Relaxed surfaces of Nb6Si5 (Ccce)

Miller indices refer to the conventional cell with roughly a = 6.6 Å, b = 16.4 Å, c = 6.6 Å. A slab's termination, or an adsorbate's site, needn't be the most stable one. Unless it was free, the lattice is the bulk crystal's, which may come from another functional.

A (010) slab (12 Nb and 10 Si atoms), relaxed in RPBE:
22
Lattice="6.5843 0 0 0 6.5743 0 0 0 21.1652" pbc="T T F"
Si 4.154 0.859 7.521
Si 0.862 2.428 7.521
Si 5.723 4.147 7.521
Si 2.43 5.715 7.521
Nb 0 0 7.587
Nb 3.292 3.287 7.587
Nb 2.217 1.073 9.384
Nb 5.509 2.214 9.384
Nb 1.075 4.36 9.384
Nb 4.367 5.501 9.384
Si 0 0 10.583
Si 3.292 3.287 10.583
Nb 4.367 1.073 11.781
Nb 1.075 2.214 11.781
Nb 5.509 4.36 11.781
Nb 2.217 5.501 11.781
Nb 0 0 13.578
Si 2.43 0.859 13.644
Si 5.723 2.428 13.644
Nb 3.292 3.287 13.578
Si 0.862 4.147 13.644
Si 4.154 5.715 13.644

A (010) slab with H added as an adsorbate (1 H, 12 Nb and 10 Si atoms), relaxed in RPBE with the first 12 atoms held:
23
Lattice="0 6.5743 0 -6.5843 0 0 0 0 21.1652" pbc="T T F"
Nb 0 0 6.337
Si -2.43 0.859 6.271
Si -5.723 2.428 6.271
Nb -3.292 3.287 6.337
Si -0.862 4.147 6.271
Si -4.154 5.715 6.271
Nb -4.367 1.073 8.134
Nb -1.075 2.214 8.134
Nb -5.509 4.36 8.134
Nb -2.217 5.501 8.134
Si 0 0 9.333
Si -3.292 3.287 9.333
Nb -2.221 1.072 10.544
Nb -1.064 4.384 10.534
Nb -4.378 5.471 10.519
Nb -5.497 2.225 10.563
Nb -0.059 0.066 12.3
Nb -3.345 3.192 12.335
Si -4.158 0.751 12.391
Si -0.856 2.513 12.388
Si -2.439 5.617 12.389
Si -5.713 4.229 12.451
H -2.898 4.646 13.612
